Relaxed structures from a DFT study of the gas-phase ligand exchange In(CH3)3 + BH3 → InH(CH3)2 + BH2CH3

They can include metastable forms and fragments. Learned potentials proposed many of the starting structures.

The products' complex (1 B, 3 C, 12 H and 1 In atoms, singlet), relaxed in ωB97X-D3(BJ):
17
pbc="F F F"
In 0.648 0.717 -0.086
C -1.688 -1.948 0.019
H -1.488 -2.941 0.454
H -2.784 -1.822 0.007
H -1.355 -1.983 -1.032
C 1.361 2.114 1.349
H 0.89 1.917 2.322
H 1.121 3.143 1.041
H 2.453 2.038 1.46
C 0.968 0.264 -2.14
H 0.377 -0.617 -2.427
H 0.666 1.113 -2.772
H 2.031 0.058 -2.332
B -0.985 -0.791 0.876
H -1.245 0.36 0.343
H 0.298 -0.971 0.875
H -1.268 -0.652 2.042

An intermediate (1 B, 3 C, 12 H and 1 In atoms, singlet), relaxed in ωB97X-D3(BJ):
17
pbc="F F F"
In 0.732 0.227 0.096
C 1.131 1.634 -1.441
H 1.271 2.631 -0.997
H 0.261 1.681 -2.112
H 2.027 1.376 -2.023
C -1.514 -0.865 -0.289
H -0.842 -0.943 -1.178
H -1.36 -1.774 0.312
H -2.505 -0.945 -0.761
C 1.702 -1.362 1.122
H 2.574 -0.989 1.679
H 2.051 -2.129 0.414
H 1.002 -1.825 1.832
B -1.645 0.539 0.598
H -0.594 0.869 1.316
H -1.884 1.508 -0.088
H -2.409 0.368 1.517
